Relaxed point defects in CaIn2Se4 (Fddd)

Each is one defect in a periodic cell, named by the atoms that it adds and removes. Nearby atoms may have rearranged, and its site needn't be the most stable one. Unless it was free, the lattice is the bulk crystal's, which may come from another functional.

One Se vacancy (Ca8In16Se31, charge +2), relaxed in r2SCAN:
55
Lattice="-6.7696 10.694 0 -6.7696 -10.694 0 -6.7696 0 10.8828" pbc="T T T"
Se -3.439 3.395 0.031
Se -6.737 8.748 0.012
In -8.417 -5.396 0.237
In -8.998 -0.756 0.211
In -1.136 0.047 1.227
In -8.944 5.323 1.22
Se -6.585 -5.342 2.011
Se -3.598 0.023 2.011
Se -6.502 5.345 1.97
Se -10.395 0.057 2.103
Ca -11.876 2.737 2.743
Ca -11.917 -2.556 2.816
Ca -5.069 -2.749 2.918
Ca -4.883 2.782 2.938
Se -6.508 0.038 3.384
Se -10.328 5.329 3.434
Se -10.399 -5.222 3.469
Se -13.356 0.095 3.492
In -7.967 -5.29 4.253
In -8.899 0.023 4.306
In -15.194 0.032 5.25
In -8.472 5.322 5.185
Se -10.175 -8.71 5.448
Se -13.599 -3.341 5.41
Se -10.175 -1.957 5.433
Se -13.571 3.398 5.43
Se -6.703 3.426 5.45
Se -10.138 8.768 5.444
Se -6.733 -3.332 5.468
Se -10.133 2.008 5.45
In -5.123 0.005 5.633
In -11.836 -5.247 5.684
In -11.408 0.029 6.577
In -12.327 5.344 6.643
Se -9.985 -5.232 7.432
Se -6.975 0.025 7.38
Se -9.886 5.326 7.406
Se -13.801 0.092 7.495
Ca -15.383 2.827 7.917
Ca -15.225 -2.706 7.994
Ca -8.418 -2.635 8.078
Ca -8.442 2.674 8.133
Se -9.925 -0.003 8.786
Se -13.783 -5.376 8.899
Se -16.72 0.074 8.866
Se -13.723 5.335 8.877
In -19.182 0.053 9.636
In -11.349 -5.39 9.675
In -11.89 5.35 10.636
In -11.364 -0.764 10.67
Se -16.852 -3.375 10.821
Se -16.819 3.356 10.838
Se -13.561 -8.653 10.871
Se -10.185 -3.354 10.858
Se -13.565 -2.012 10.877

One Se vacancy (Ca8In16Se31, charge -2), relaxed in r2SCAN:
55
Lattice="-6.7696 10.694 0 -6.7696 -10.694 0 -6.7696 0 10.8828" pbc="T T T"
Se -10.147 -3.403 0.033
Se -10.128 3.37 0.048
In -8.429 -5.377 0.204
Se -6.854 -8.733 0.424
Se -6.808 8.727 0.463
In -8.475 0.007 0.737
In -8.905 5.407 1.128
Se -3.679 -0.034 1.712
Se -6.599 -5.215 1.995
In -14.546 0.007 1.995
Se -6.492 5.222 1.961
Ca -5.082 -2.52 2.659
Ca -5.087 2.444 2.696
Ca -11.802 -2.857 2.778
Ca -11.804 2.937 2.769
Se -11.957 0.047 3.181
Se -10.386 -5.501 3.443
Se -10.28 5.536 3.385
In -9.15 0.01 3.562
Se -6.47 -0.045 3.697
In -7.964 -5.338 4.247
In -15.289 0.016 4.773
Se -9.938 -2.023 5.197
Se -9.892 2.012 5.232
In -8.456 5.379 5.174
Se -13.476 -3.38 5.407
Se -6.732 -3.386 5.446
Se -13.517 3.345 5.386
Se -6.773 3.395 5.421
Se -10.224 -8.736 5.568
Se -10.159 8.729 5.58
In -11.798 -5.4 5.669
In -5.086 -0.024 5.907
In -11.456 0.005 6.006
In -12.307 5.326 6.616
Se -13.852 0.034 7.046
Se -9.968 -5.354 7.449
Se -9.87 5.306 7.397
Se -6.865 -0.045 7.765
Ca -8.582 -2.609 7.905
Ca -8.573 2.517 7.985
Ca -15.254 -2.495 8.184
Ca -15.243 2.57 8.183
Se -10.203 -0.044 8.47
Se -13.704 5.408 8.847
Se -13.785 -5.442 8.877
Se -16.693 0.027 9.328
In -11.367 -5.358 9.703
In -19.168 -0.006 10.103
In -11.865 -0.016 10.403
In -11.857 5.313 10.617
Se -10.131 -3.347 10.78
Se -13.575 -1.949 10.799
Se -13.532 1.941 10.811
Se -10.139 3.365 10.809

One Se vacancy (Ca8In16Se31, charge +1, atomic moments summing to 0.6 μB), relaxed in r2SCAN:
55
Lattice="-6.7696 10.694 0 -6.7696 -10.694 0 -6.7696 0 10.8828" pbc="T T T"
Se -3.391 3.387 0.04
Se -6.739 8.747 0.019
In -9.06 -0.806 0.245
In -8.421 -5.357 0.25
In -8.838 5.284 1.105
In -1.162 0.05 1.226
Se -6.598 -5.324 2.036
Se -3.618 0.023 1.99
Se -10.437 0.092 2.126
Se -6.437 5.248 2.052
Ca -11.868 2.768 2.736
Ca -11.935 -2.564 2.829
Ca -5.044 -2.753 2.876
Ca -4.832 2.763 2.918
Se -10.295 5.332 3.35
Se -6.506 0.019 3.375
Se -10.39 -5.218 3.478
Se -13.369 0.103 3.491
In -7.968 -5.275 4.301
In -8.9 0.031 4.296
In -8.495 5.316 5.145
In -15.19 0.032 5.258
Se -10.179 -8.713 5.45
Se -13.617 -3.342 5.406
Se -10.182 -1.942 5.442
Se -10.128 2.031 5.428
Se -10.124 8.761 5.438
Se -6.701 -3.326 5.503
Se -13.566 3.394 5.454
Se -6.714 3.426 5.459
In -5.117 -0.014 5.624
In -11.852 -5.246 5.685
In -11.39 0.065 6.594
In -12.339 5.331 6.697
Se -9.995 -5.223 7.428
Se -6.966 0.026 7.369
Se -9.877 5.34 7.399
Se -13.793 0.097 7.501
Ca -15.438 2.812 7.941
Ca -15.208 -2.692 8.038
Ca -8.438 -2.621 8.093
Ca -8.429 2.706 8.136
Se -9.873 0.092 8.764
Se -13.781 -5.355 8.907
Se -16.723 0.063 8.862
Se -13.783 5.282 8.907
In -19.178 0.056 9.63
In -11.348 -5.359 9.695
In -11.331 -0.837 10.599
In -11.902 5.319 10.66
Se -16.898 -3.382 10.805
Se -16.89 3.316 10.797
Se -13.562 -8.661 10.872
Se -10.154 -3.333 10.854
Se -13.604 -1.98 10.858

One Ca vacancy (Ca7In16Se32, charge -2), relaxed in r2SCAN:
55
Lattice="-6.7696 10.694 0 -6.7696 -10.694 0 -6.7696 0 10.8828" pbc="T T T"
In -8.453 -5.366 0.241
In -8.467 0.015 0.242
In -1.238 -0.04 1.163
In -8.915 5.381 1.159
Se -6.608 -5.377 2.022
Se -3.626 -0.095 2.007
Se -10.315 0.025 2.021
Se -6.526 5.436 2.004
Ca -5.072 -2.721 2.721
Ca -11.847 -2.632 2.715
Ca -11.848 2.67 2.713
Se -10.392 -5.251 3.428
Se -6.53 -0.101 3.43
Se -13.38 0.029 3.413
Se -10.311 5.312 3.411
In -8.004 -5.31 4.274
In -8.919 -0.042 4.274
In -15.228 0.028 5.192
In -8.466 5.314 5.192
Se -13.538 -3.419 5.439
Se -10.143 1.962 5.439
Se -13.548 3.38 5.44
Se -10.155 8.761 5.439
Se -6.733 -3.358 5.461
Se -10.188 -1.994 5.463
Se -10.103 -8.701 5.587
In -11.825 -5.442 5.599
In -5.098 0.093 5.601
Se -6.82 3.35 5.588
In -11.348 -0.005 6.656
In -12.343 5.347 6.657
Se -9.984 -5.325 7.416
Se -13.789 -0.018 7.397
Se -6.94 -0.025 7.417
Se -9.903 5.36 7.398
Ca -15.231 -2.675 8.152
Ca -8.461 -2.675 8.162
Ca -15.233 2.68 8.162
Ca -8.46 2.662 8.162
Se -13.785 -5.329 8.918
Se -16.675 -0.022 8.92
Se -9.987 -0.021 8.902
Se -13.705 5.365 8.903
In -11.346 -5.344 9.662
In -19.114 -0.007 9.663
In -11.828 0.1 10.719
Se -13.602 1.992 10.739
Se -10.088 3.35 10.739
In -11.861 5.241 10.717
Se -13.55 -8.733 10.879
Se -16.93 -3.417 10.872
Se -10.186 -3.357 10.857
Se -13.53 -1.935 10.87
Se -16.911 3.378 10.875
Se -13.503 8.7 10.86

One Ca vacancy (Ca7In16Se32, charge -1, atomic moments summing to 0.6 μB), relaxed in r2SCAN:
55
Lattice="-6.7696 10.694 0 -6.7696 -10.694 0 -6.7696 0 10.8828" pbc="T T T"
Se -10.162 -3.412 0
Se -6.761 -1.94 0
In -8.445 -5.356 0.241
In -8.476 0.005 0.243
In -1.222 -0.03 1.172
In -8.931 5.373 1.17
Se -6.6 -5.382 2.016
Se -3.623 -0.08 2.005
Se -10.322 0.029 2.017
Se -6.529 5.421 2.006
Ca -5.078 -2.74 2.72
Ca -11.844 -2.613 2.714
Ca -11.847 2.67 2.72
Se -10.393 -5.27 3.426
Se -6.529 -0.082 3.429
Se -13.371 0.028 3.424
Se -10.32 5.312 3.422
In -7.994 -5.323 4.266
In -8.929 -0.03 4.267
In -15.218 0.021 5.197
In -8.474 5.322 5.198
Se -13.539 -3.417 5.435
Se -10.144 1.966 5.443
Se -13.547 3.376 5.442
Se -10.154 8.759 5.435
Se -6.74 -3.356 5.452
Se -10.181 -1.997 5.453
Se -10.11 -8.709 5.57
In -11.82 -5.429 5.605
In -5.103 0.079 5.608
Se -6.812 3.359 5.57
In -11.347 -0.007 6.652
In -12.344 5.348 6.652
Se -9.984 -5.322 7.419
Se -13.787 -0.01 7.41
Se -6.939 -0.029 7.42
Se -9.905 5.352 7.411
Ca -15.23 -2.675 8.157
Ca -8.461 -2.676 8.16
Ca -8.454 2.644 8.157
Ca -15.239 2.699 8.157
Se -13.789 -5.342 8.91
Se -16.672 -0.009 8.911
Se -9.98 -0.022 8.897
Se -13.711 5.364 8.897
In -11.349 -5.341 9.665
In -19.112 -0.011 9.665
In -11.817 0.071 10.707
Se -13.587 1.973 10.742
Se -10.104 3.37 10.743
In -11.874 5.271 10.707
Se -13.545 -8.732 10.876
Se -10.182 -3.354 10.868
Se -16.916 3.38 10.875
Se -13.509 8.696 10.868

One In vacancy (Ca8In15Se32, charge -3), relaxed in r2SCAN:
55
Lattice="-6.7696 10.694 0 -6.7696 -10.694 0 -6.7696 0 10.8828" pbc="T T T"
Se -10.086 -3.442 0.023
Se -3.461 -3.392 0.002
Se -6.808 -1.953 0.004
Se -6.786 1.942 0.021
Se -10.128 3.363 0.011
Se -3.504 3.375 0.001
Se -6.765 8.602 0.025
In -8.613 0 0.153
In -8.42 -5.514 0.26
In -1.036 0.018 0.922
In -8.93 5.373 1.18
Se -3.508 -0.034 1.885
Se -6.585 -5.306 2.038
Se -6.506 5.323 2.006
Se -10.142 0.052 2.19
Ca -11.871 -2.487 2.517
Ca -11.894 2.591 2.506
Ca -5.027 -2.666 2.698
Ca -5.038 2.603 2.677
Se -6.377 -0.035 3.45
Se -13.376 0.051 3.368
Se -10.319 5.322 3.431
Se -10.406 -5.324 3.463
In -7.976 -5.336 4.273
In -8.697 -0.008 4.589
In -15.205 0.012 5.146
In -8.49 5.325 5.226
Se -10.175 -8.744 5.442
Se -13.582 -3.382 5.446
Se -10.214 -2.017 5.373
Se -10.145 2.015 5.44
Se -13.574 3.353 5.448
Se -6.731 3.4 5.448
Se -10.125 8.734 5.447
Se -6.737 -3.372 5.455
In -11.822 -5.294 5.68
In -5.097 -0.022 5.803
In -11.382 -0.006 6.522
In -12.336 5.316 6.634
Se -7.189 -0.048 7.226
Se -13.789 0.024 7.376
Se -9.909 5.332 7.44
Se -9.99 -5.346 7.468
Ca -15.355 -2.514 8.235
Ca -15.34 2.553 8.198
Ca -8.327 2.505 8.275
Ca -8.311 -2.589 8.404
Se -10.042 -0.044 8.837
Se -13.828 -5.347 8.896
Se -16.768 0.025 8.894
Se -13.735 5.328 8.873
In -11.398 -5.388 9.694
In -11.898 5.396 10.649
In -11.851 -0.01 10.654
Se -13.635 -8.527 10.876

One In vacancy (Ca8In15Se32, charge -2, atomic moments summing to 0.6 μB), loosely relaxed in r2SCAN:
55
Lattice="-6.7696 10.694 0 -6.7696 -10.694 0 -6.7696 0 10.8828" pbc="T T T"
Se -10.107 -3.412 0.028
Se -3.373 -3.369 0.008
Se -6.806 -1.958 0.027
Se -6.787 1.95 0.028
Se -10.147 3.363 0.001
Se -3.449 3.364 0.009
In -8.618 -0.005 0.161
In -8.435 -5.444 0.266
In -1.145 0.045 1.003
In -8.941 5.333 1.197
Se -3.571 -0.038 1.914
Se -6.582 -5.379 2.024
Se -6.502 5.453 1.963
Se -10.127 0.059 2.215
Ca -11.731 -2.462 2.618
Ca -11.851 2.548 2.55
Ca -5.059 -2.693 2.711
Ca -5.066 2.63 2.698
Se -13.393 0.011 3.363
Se -10.327 5.301 3.437
Se -10.411 -5.322 3.468
Se -6.381 -0.034 3.452
In -7.978 -5.37 4.264
In -8.665 0.004 4.646
In -15.222 -0.009 5.153
In -8.485 5.344 5.218
Se -10.17 -8.744 5.437
Se -6.742 -3.39 5.426
Se -10.197 -2.005 5.416
Se -6.742 3.397 5.422
Se -10.137 8.713 5.436
Se -13.573 -3.372 5.457
Se -10.156 2.004 5.471
Se -13.576 3.341 5.465
In -11.833 -5.301 5.684
In -5.083 -0.025 5.79
In -11.397 -0.003 6.557
In -12.335 5.312 6.636
Se -7.164 -0.046 7.236
Se -13.807 0.015 7.379
Se -9.902 5.331 7.436
Se -9.989 -5.351 7.457
Ca -8.406 -2.604 8.191
Ca -15.345 -2.522 8.232
Ca -15.355 2.55 8.199
Ca -8.376 2.51 8.211
Se -13.813 -5.349 8.92
Se -10.05 -0.055 8.854
Se -16.816 -0.013 8.934
Se -13.733 5.364 8.878
In -11.372 -5.353 9.693
In -11.863 5.37 10.621
In -11.873 -0.012 10.651
Se -13.573 -8.662 10.81
Se -13.474 8.772 10.759

One interstitial Se atom (Ca8In16Se33, charge -2), relaxed in r2SCAN:
57
Lattice="-6.7696 10.694 0 -6.7696 -10.694 0 -6.7696 0 10.8828" pbc="T T T"
Se -10.148 -3.396 0.047
Se -3.418 -3.395 0.029
Se -10.124 3.339 0.001
Se -6.827 8.743 0.047
In -8.478 -0.003 0.193
In -8.456 -5.379 0.267
In -8.939 5.32 1.21
In -1.135 0.185 1.316
Se -3.687 -0.181 1.827
Se -6.545 -5.284 1.974
Se -10.295 0.024 1.971
Se -6.513 5.308 2.032
Ca -11.762 -2.687 2.636
Ca -12.173 2.568 2.749
Ca -5.034 -2.726 2.759
Ca -4.562 2.621 2.808
Se -8.417 -8.276 2.995
Se -6.501 0.002 3.416
Se -10.354 5.306 3.436
Se -13.166 -0.292 3.464
Se -10.429 -5.253 3.562
In -7.94 -5.615 4.208
In -8.928 0.015 4.225
In -15.26 0.463 4.936
In -8.53 5.375 5.218
Se -9.998 8.899 5.241
Se -6.821 -3.412 5.348
Se -10.154 -1.968 5.413
Se -10.134 2 5.405
Se -13.569 -3.383 5.474
Se -6.849 3.408 5.517
In -5.147 -0.122 5.674
Se -13.382 3.404 5.701
Se -10.498 -8.662 5.834
In -11.881 -5.358 5.751
In -11.444 0.023 6.497
In -12.33 5.513 6.724
Se -13.883 0.11 7.253
Se -7.008 -0.158 7.413
Se -10.006 -5.284 7.49
Se -9.894 5.463 7.468
Ca -15.139 -2.591 8.035
Ca -8.436 2.602 8.094
Ca -8.543 -2.655 8.192
Ca -15.24 2.735 8.227
Se -10.05 -0.015 8.76
Se -13.808 -5.366 8.927
Se -16.676 -0.049 8.869
Se -13.759 5.476 8.936
In -19.115 -0.104 9.634
In -11.38 -5.385 9.74
In -11.872 -0.009 10.53
Se -13.471 -8.726 10.685
Se -13.577 -1.979 10.735
In -11.908 5.386 10.685
Se -13.549 1.961 10.778
Se -10.218 3.406 10.797

One interstitial Se atom (Ca8In16Se33, charge -1, atomic moments summing to 0.6 μB), relaxed in r2SCAN:
57
Lattice="-6.7696 10.694 0 -6.7696 -10.694 0 -6.7696 0 10.8828" pbc="T T T"
Se -10.151 -3.354 0.002
Se -3.416 -3.383 0.01
Se -6.804 8.761 0.046
In -8.445 -5.33 0.236
In -8.499 0.041 0.23
In -8.953 5.321 1.181
In -1.208 0.156 1.277
Se -3.698 -0.178 1.917
Se -6.544 -5.244 1.957
Se -10.338 0.075 2.004
Se -6.521 5.351 1.991
Ca -11.81 -2.616 2.634
Ca -4.685 2.682 2.662
Se -8.517 -8.034 2.767
Ca -5.071 -2.751 2.762
Ca -12.205 2.649 2.782
Se -6.518 0 3.428
Se -10.345 5.262 3.424
Se -10.475 -5.172 3.514
Se -13.291 -0.165 3.488
In -7.994 -5.544 4.177
In -8.945 0.027 4.245
In -15.194 -0.062 5.205
In -8.504 5.306 5.196
Se -6.815 -3.411 5.357
Se -10.164 -1.965 5.428
Se -10.165 8.697 5.435
Se -10.156 -8.791 5.492
Se -13.628 -3.379 5.479
Se -10.138 1.995 5.465
Se -6.747 3.388 5.492
In -5.129 -0.055 5.646
Se -13.463 3.372 5.615
In -11.877 -5.292 5.722
In -11.359 0.007 6.618
In -12.323 5.447 6.654
Se -9.99 -5.308 7.441
Se -6.953 -0.064 7.429
Se -13.792 0.016 7.427
Se -9.892 5.356 7.435
Ca -8.492 -2.656 8.134
Ca -8.432 2.62 8.097
Ca -15.199 -2.677 8.16
Ca -15.173 2.755 8.231
Se -13.796 -5.371 8.902
Se -16.666 0.012 8.877
Se -9.98 -0.028 8.863
Se -13.744 5.465 8.883
In -11.355 -5.365 9.691
In -19.096 -0.052 9.673
In -11.862 -0.065 10.586
In -11.911 5.426 10.647
Se -13.494 -8.707 10.767
Se -13.62 -1.972 10.836
Se -13.501 1.954 10.829
Se -16.879 3.348 10.825
Se -10.207 3.445 10.763

One interstitial Ca atom (Ca9In16Se32, charge +2), relaxed in r2SCAN:
57
Lattice="-6.7696 10.694 0 -6.7696 -10.694 0 -6.7696 0 10.8828" pbc="T T T"
Se -3.387 -3.392 0.012
Se -6.771 8.738 0.015
In -8.411 -5.487 0.144
In -8.517 0.133 0.149
In -1.234 0.05 1.154
In -8.924 5.296 1.15
Se -3.656 -0.012 1.975
Se -6.501 5.357 1.969
Se -6.712 -5.194 2.057
Se -10.213 -0.167 2.064
Ca -8.463 -2.68 2.469
Ca -11.849 2.671 2.682
Ca -5.08 2.671 2.715
Ca -4.673 -2.771 2.804
Ca -12.256 -2.579 2.801
Se -10.385 -5.214 3.444
Se -6.54 -0.137 3.45
Se -13.397 0.105 3.414
Se -10.299 5.239 3.411
In -8.024 -5.514 4.392
In -8.899 0.155 4.403
In -15.231 0.06 5.193
In -8.465 5.285 5.189
Se -10.217 -8.721 5.402
Se -13.587 -3.384 5.44
Se -6.79 -3.4 5.372
Se -10.132 -1.955 5.387
Se -6.708 3.373 5.397
Se -10.108 8.727 5.443
Se -10.202 2.044 5.496
Se -13.491 3.297 5.495
In -11.829 -5.31 5.68
In -5.094 -0.04 5.682
In -11.391 -0.014 6.627
In -12.303 5.356 6.622
Se -9.96 -5.31 7.426
Se -13.821 0.009 7.412
Se -6.965 -0.041 7.427
Se -9.874 5.334 7.409
Ca -15.237 -2.675 8.14
Ca -8.465 -2.674 8.173
Ca -8.477 2.595 8.158
Ca -15.22 2.748 8.162
Se -13.759 -5.394 8.853
Se -10.01 -0.076 8.863
Se -16.705 0.043 8.857
Se -13.685 5.422 8.857
In -11.34 -5.372 9.681
In -19.124 0.021 9.682
In -11.841 -0.009 10.644
In -11.855 5.353 10.639
Se -13.551 -8.672 10.874
Se -16.832 -3.419 10.865
Se -13.632 -1.933 10.868
Se -13.502 1.995 10.863
Se -16.912 3.319 10.871
Se -10.197 3.346 10.858

One interstitial In atom (Ca8In17Se32, charge +3), relaxed in r2SCAN:
57
Lattice="-6.7696 10.694 0 -6.7696 -10.694 0 -6.7696 0 10.8828" pbc="T T T"
In -8.397 -5.657 0.011
Se -3.436 -3.391 0.028
In -8.523 0.281 0.018
Se -6.72 8.74 0.031
Se -6.806 -8.635 0.084
Se -6.7 2.065 0.06
Se -10.121 3.288 0.079
Se -3.467 3.27 0.054
In -1.196 0.015 1.201
In -8.962 5.331 1.198
In -8.467 -2.689 1.548
Se -3.619 -0.039 2.026
Se -6.539 5.385 2.023
Se -6.991 -4.77 2.084
Se -9.931 -0.603 2.093
Ca -5.08 2.672 2.837
Ca -11.852 2.677 2.922
Ca -12.182 -2.652 2.974
Ca -4.749 -2.694 2.976
Se -13.295 0.072 3.421
Se -10.4 5.275 3.418
Se -10.48 -5.234 3.487
Se -6.443 -0.11 3.492
In -8.169 -5.244 4.567
In -8.754 -0.113 4.57
In -15.164 0.105 5.168
In -8.532 5.241 5.165
Se -10.153 -8.679 5.4
Se -10.147 1.92 5.373
Se -6.77 3.333 5.397
Se -13.549 3.42 5.38
Se -13.648 -3.43 5.468
Se -6.708 -3.327 5.535
Se -10.218 -2.024 5.548
Se -10.046 8.775 5.47
In -11.896 -5.36 5.723
In -5.025 0.014 5.725
In -11.395 0.001 6.672
In -12.302 5.346 6.67
Se -9.963 -5.322 7.408
Se -6.959 -0.025 7.411
Se -13.83 0.088 7.415
Se -9.867 5.257 7.412
Ca -15.23 -2.676 7.999
Ca -8.443 2.565 8.039
Ca -15.257 2.78 8.052
Ca -8.465 -2.674 8.254
Se -13.686 -5.462 8.814
Se -16.777 0.111 8.82
Se -9.965 -0.01 8.884
Se -13.731 5.358 8.882
In -11.287 -5.417 9.701
In -19.177 0.071 9.705
Se -16.847 -3.56 10.53
Se -13.611 -1.804 10.539
In -11.744 0.136 10.697
In -11.954 5.206 10.695

One interstitial In atom (Ca8In17Se32, charge +1), relaxed in r2SCAN:
57
Lattice="-6.7696 10.694 0 -6.7696 -10.694 0 -6.7696 0 10.8828" pbc="T T T"
Se -3.414 -3.369 0.021
Se -6.74 8.711 0.027
In -8.424 -5.497 0.158
In -8.501 0.147 0.161
In -1.219 0.005 1.173
In -8.935 5.337 1.167
Se -6.652 -5.386 2.018
Se -10.273 0.033 2.02
Se -3.649 -0.036 1.984
Se -6.506 5.378 1.982
In -8.469 -2.676 2.386
Ca -11.851 2.671 2.695
Ca -5.076 2.669 2.734
Ca -4.903 -2.759 2.801
Ca -12.029 -2.593 2.803
Se -13.374 0.063 3.421
Se -10.321 5.28 3.415
Se -10.418 -5.345 3.475
Se -6.507 -0.009 3.48
In -8 -5.466 4.336
In -8.925 0.115 4.34
In -15.213 0.033 5.191
In -8.482 5.31 5.185
Se -10.17 -8.718 5.428
Se -13.569 -3.393 5.433
Se -6.75 -3.415 5.405
Se -10.176 -1.935 5.412
Se -6.756 3.366 5.425
Se -10.125 8.735 5.434
Se -10.194 2.03 5.499
Se -13.502 3.311 5.496
In -11.847 -5.35 5.699
In -5.079 -0.003 5.703
In -11.39 0.001 6.649
In -12.306 5.344 6.642
Se -9.978 -5.305 7.439
Se -13.825 0.016 7.425
Se -6.948 -0.049 7.444
Se -9.871 5.327 7.419
Ca -15.237 -2.675 8.102
Ca -8.466 2.594 8.133
Ca -15.228 2.75 8.134
Ca -8.464 -2.676 8.168
Se -13.764 -5.393 8.862
Se -9.977 -0.054 8.874
Se -16.702 0.041 8.866
Se -13.717 5.398 8.869
In -11.346 -5.362 9.695
In -19.119 0.009 9.699
In -11.815 0.02 10.644
In -11.882 5.324 10.642
Se -16.862 -3.443 10.809
Se -13.604 -1.908 10.813
Se -13.572 -8.698 10.87
Se -13.485 2.012 10.855
Se -16.891 3.346 10.867
Se -10.21 3.333 10.853

One interstitial In atom (Ca8In17Se32, charge +2, atomic moments summing to 0.6 μB), relaxed in r2SCAN:
57
Lattice="-6.7696 10.694 0 -6.7696 -10.694 0 -6.7696 0 10.8828" pbc="T T T"
Se -6.798 -8.674 0.041
Se -3.429 -3.377 0.031
Se -6.701 2.043 0.008
Se -10.126 3.321 0.039
Se -3.461 3.299 0.006
Se -6.727 8.722 0.034
In -8.404 -5.596 0.071
In -8.521 0.236 0.076
In -1.208 0.005 1.19
In -8.948 5.339 1.186
In -8.469 -2.681 1.944
Se -6.762 -5.135 2.015
Se -10.164 -0.228 2.019
Se -3.636 -0.04 2.011
Se -6.52 5.385 2.01
Ca -11.851 2.675 2.801
Ca -5.077 2.672 2.775
Ca -4.816 -2.731 2.931
Ca -12.115 -2.617 2.936
Se -13.351 0.072 3.434
Se -10.344 5.275 3.431
Se -10.429 -5.263 3.471
Se -6.495 -0.085 3.474
In -8.042 -5.359 4.39
In -8.882 0.005 4.392
In -15.197 0.069 5.196
In -8.498 5.276 5.193
Se -10.179 -8.701 5.409
Se -10.17 1.983 5.437
Se -13.524 3.357 5.438
Se -6.746 3.352 5.405
Se -13.602 -3.412 5.473
Se -6.724 -3.372 5.454
Se -10.201 -1.978 5.462
Se -10.093 8.756 5.472
In -11.85 -5.352 5.709
In -5.074 0.002 5.71
In -11.389 0.001 6.655
In -12.307 5.344 6.652
Se -9.965 -5.31 7.436
Se -6.961 -0.041 7.437
Se -13.821 0.051 7.433
Se -9.874 5.291 7.43
Ca -15.232 -2.676 8.069
Ca -8.445 2.571 8.076
Ca -15.25 2.771 8.084
Ca -8.464 -2.675 8.226
Se -13.724 -5.434 8.824
Se -16.74 0.08 8.83
Se -9.983 -0.044 8.881
Se -13.713 5.389 8.878
In -11.321 -5.387 9.702
In -19.144 0.034 9.703
Se -16.825 -3.499 10.699
Se -13.638 -1.858 10.705
In -11.785 0.069 10.681
In -11.913 5.275 10.678

Se in place of one Ca atom (Ca7In16Se33, charge +2), loosely relaxed in r2SCAN:
56
Lattice="-6.7696 10.694 0 -6.7696 -10.694 0 -6.7696 0 10.8828" pbc="T T T"
Se -10.084 -3.418 0.003
In -8.525 -0.047 0.108
Se -10.109 3.438 0.171
In -8.439 -5.44 0.255
In -1.245 -0.019 1.092
In -8.895 5.546 1.092
Se -6.517 -5.497 1.939
Se -10.369 -0.019 1.883
Se -3.631 -0.015 1.97
Se -6.505 5.418 1.972
Ca -11.961 2.496 2.572
Ca -5.029 2.696 2.561
Ca -11.762 -2.635 2.654
Se -10.388 -5.288 3.449
Se -6.492 -0.16 3.404
Se -13.416 -0.078 3.362
Se -10.312 5.664 3.529
Se -4.708 -2.777 3.826
In -7.919 -5.455 4.069
In -8.967 -0.026 4.121
In -15.222 0.117 5.125
Se -10.155 -8.633 5.337
Se -6.539 -3.426 5.331
Se -10.138 1.996 5.292
Se -6.732 3.385 5.345
In -8.395 5.398 5.303
Se -10.128 -1.998 5.369
Se -13.589 3.328 5.439
Se -13.491 -3.361 5.532
In -11.775 -5.349 5.688
In -5.363 0.458 5.656
Se -10.378 8.929 5.774
In -11.359 0.005 6.516
In -12.272 5.165 6.672
Se -13.812 0.019 7.323
Se -7.09 -0.019 7.428
Se -9.961 -5.367 7.477
Se -9.865 5.297 7.452
Ca -8.516 2.574 8.206
Ca -15.195 2.728 8.188
Ca -14.983 -2.745 8.326
Ca -8.651 -2.633 8.432
Se -16.723 -0.032 8.717
Se -10.09 0.003 8.832
Se -13.71 5.435 8.827
Se -13.787 -5.471 8.906
In -19.132 -0.046 9.599
In -11.367 -5.377 9.724
In -11.858 5.397 10.609
In -11.88 -0.09 10.671
Se -13.534 -8.746 10.812
Se -10.254 -3.305 10.832
Se -13.619 -2.005 10.841
Se -13.577 1.92 10.836
Se -13.538 8.685 10.825
Se -10.227 3.364 10.851

Se in place of one Ca atom (Ca7In16Se33, charge +4), loosely relaxed in r2SCAN:
56
Lattice="-6.7696 10.694 0 -6.7696 -10.694 0 -6.7696 0 10.8828" pbc="T T T"
Se -6.751 8.601 0.023
Se -10.095 -3.625 0.063
In -8.516 -0.038 0.136
In -8.428 -5.63 0.171
Se -3.368 -3.49 0.166
Se -6.786 -2.049 0.157
In -1.097 -0.023 1.141
In -8.973 5.136 1.254
Se -10.306 -0.03 1.946
Se -6.717 -5.774 2.038
Se -6.478 5.271 2.047
Se -3.534 0.441 2.057
Ca -5.263 -3.329 2.501
Ca -11.8 -2.525 2.592
Ca -11.79 2.536 2.595
Se -6.703 0.924 3.319
Se -13.275 0.08 3.378
Se -10.297 5.077 3.508
Se -10.483 -5.227 3.606
Se -5.382 3.354 3.618
Se -3.504 -1.27 3.824
In -9.04 0.218 4.237
In -7.982 -5.482 4.343
In -15.066 0.449 5.124
Se -6.682 -3.438 5.349
In -8.519 5.45 5.275
Se -13.794 -3.132 5.396
Se -10.1 -1.949 5.367
In -5.269 0.159 5.365
Se -10.281 -8.61 5.628
Se -10.257 2.009 5.612
Se -13.599 3.275 5.575
Se -6.409 3.799 5.759
In -11.687 -4.519 5.888
In -11.37 -0.082 6.695
In -12.337 5.3 6.693
Se -6.93 -0.161 7.274
Se -13.855 -0.076 7.373
Se -9.879 -5.173 7.52
Se -9.89 5.344 7.472
Ca -8.345 -2.73 8.22
Ca -8.651 2.383 8.301
Ca -15.117 2.666 8.283
Ca -15.069 -2.812 8.447
Se -13.712 -5.54 8.831
Se -16.678 -0.212 8.771
Se -9.993 -0.262 8.952
Se -13.686 5.313 8.961
In -19.098 -0.171 9.548
In -11.298 -5.418 9.72
In -11.793 5.088 10.648
Se -13.484 -8.84 10.69
In -11.875 -0.087 10.676
Se -13.558 1.863 10.719
Se -16.893 3.229 10.832
Se -10.134 3.11 10.857
